Relaxed structures: Pm-3m CsPbBr3(110) on F-43m NbRuSb(110)

1 cell of CsPbBr3(110) on 2 of NbRuSb(110), with [001] along [001]; the film is strained by +4.6% and +4.6% in the plane and −4.0% along its normal. The learned potential PET-MAD placed the film on the substrate, for up to three pairs of terminations. DFT then relaxed up to 6 Å on each side of the interface, with the rest of the substrate held and the rest of the film rigid, and the same atoms of each slab alone.

The interface (15 Br, 5 Cs, 22 Nb, 5 Pb, 22 Ru and 22 Sb atoms), relaxed in r2SCAN+rVV10:
91
Lattice="0 6.1499 0 -8.6973 0 0 0 0 56" pbc="T T F"
Sb -4.35 3.187 7.039
Sb -0.001 3.187 7.039
Nb -4.349 0.055 7.327
Nb 0 0.055 7.327
Ru -6.52 1.536 7.349
Ru -2.171 1.536 7.349
Nb -6.522 3.064 9.296
Nb -2.174 3.064 9.296
Ru -4.349 4.665 9.355
Ru 0 4.665 9.355
Sb -6.522 6.14 9.421
Sb -2.174 6.14 9.421
Sb -4.349 3.084 11.514
Sb 0 3.084 11.514
Nb -4.348 0.014 11.558
Nb 0 0.014 11.558
Ru -6.524 1.543 11.557
Ru -2.175 1.543 11.557
Sb -6.523 0 13.705
Sb -2.174 0 13.705
Nb -6.523 3.075 13.705
Nb -2.174 3.075 13.705
Ru -4.349 4.612 13.705
Ru 0 4.612 13.705
Nb -4.349 0 15.879
Nb 0 0 15.879
Ru -6.523 1.538 15.879
Ru -2.174 1.538 15.879
Sb -4.349 3.075 15.879
Sb 0 3.075 15.879
Sb -6.523 0 18.053
Sb -2.174 0 18.053
Nb -6.523 3.075 18.053
Nb -2.174 3.075 18.053
Ru -4.349 4.612 18.053
Ru 0 4.612 18.053
Nb -4.349 0 20.227
Nb 0 0 20.227
Ru -6.523 1.538 20.227
Ru -2.174 1.538 20.227
Sb -4.349 3.075 20.227
Sb 0 3.075 20.227
Sb -6.523 0 22.402
Sb -2.174 0 22.402
Nb -6.523 3.075 22.402
Nb -2.174 3.075 22.402
Ru -4.349 4.612 22.402
Ru 0 4.612 22.402
Ru -6.523 1.541 24.543
Nb -4.344 0.004 24.56
Nb -0.004 0.004 24.56
Ru -2.174 1.534 24.571
Sb -4.34 3.085 24.591
Sb -0.008 3.086 24.592
Nb -6.522 3.045 26.747
Sb -6.523 6.111 26.656
Sb -2.174 6.133 26.712
Nb -2.173 3.055 26.822
Ru -4.341 4.645 26.783
Ru -0.007 4.644 26.784
Ru -6.522 1.517 28.692
Ru -2.173 1.54 28.816
Nb -8.665 6.133 28.872
Nb -4.38 6.131 28.871
Sb -8.63 3.163 29.042
Sb -4.412 3.162 29.039
Br -6.527 0.011 30.793
Br -2.181 5.902 30.774
Pb -2.16 2.829 31.331
Cs -6.493 3.228 32.363
Br -4.195 1.022 33.746
Br -0.173 1.088 33.718
Pb -6.536 0.93 35.719
Br -6.536 4.005 35.719
Cs -2.187 4.005 35.719
Br -4.362 0.93 37.715
Br -0.013 0.93 37.715
Pb -2.187 0.93 39.712
Cs -6.536 4.005 39.712
Br -2.187 4.005 39.712
Br -4.362 0.93 41.708
Br -0.013 0.93 41.708
Pb -6.536 0.93 43.705
Br -6.536 4.005 43.705
Cs -2.187 4.005 43.705
Br -0.589 0.9 45.263
Br -4.775 0.941 46.062
Cs -6.761 4.045 47.403
Br -1.926 3.962 47.454
Pb -1.847 1.01 47.762
Br -8.067 0.976 49.016

The strained slab of Pm-3m CsPbBr3(110) alone (15 Br, 5 Cs and 5 Pb atoms), relaxed in r2SCAN+rVV10:
25
Lattice="0 6.1499 0 -8.6973 0 0 0 0 32" pbc="T T F"
Br -8.053 1.011 6.693
Pb -1.838 1.023 7.942
Br -1.923 3.97 8.263
Cs -6.77 4.078 8.326
Br -4.777 0.98 9.644
Br -0.578 0.906 10.442
Pb -6.525 0.949 12.01
Br -6.525 4.024 12.01
Cs -2.177 4.024 12.01
Br -4.351 0.949 14.006
Br -0.002 0.949 14.006
Pb -2.177 0.949 16.003
Cs -6.525 4.024 16.003
Br -2.177 4.024 16.003
Br -4.351 0.949 17.999
Br -0.002 0.949 17.999
Pb -6.525 0.949 19.996
Br -6.525 4.024 19.996
Cs -2.177 4.024 19.996
Br -0.579 0.919 21.554
Br -4.765 0.96 22.353
Br -1.915 3.981 23.745
Cs -6.751 4.063 23.694
Pb -1.836 1.029 24.053
Br -8.056 0.995 25.307
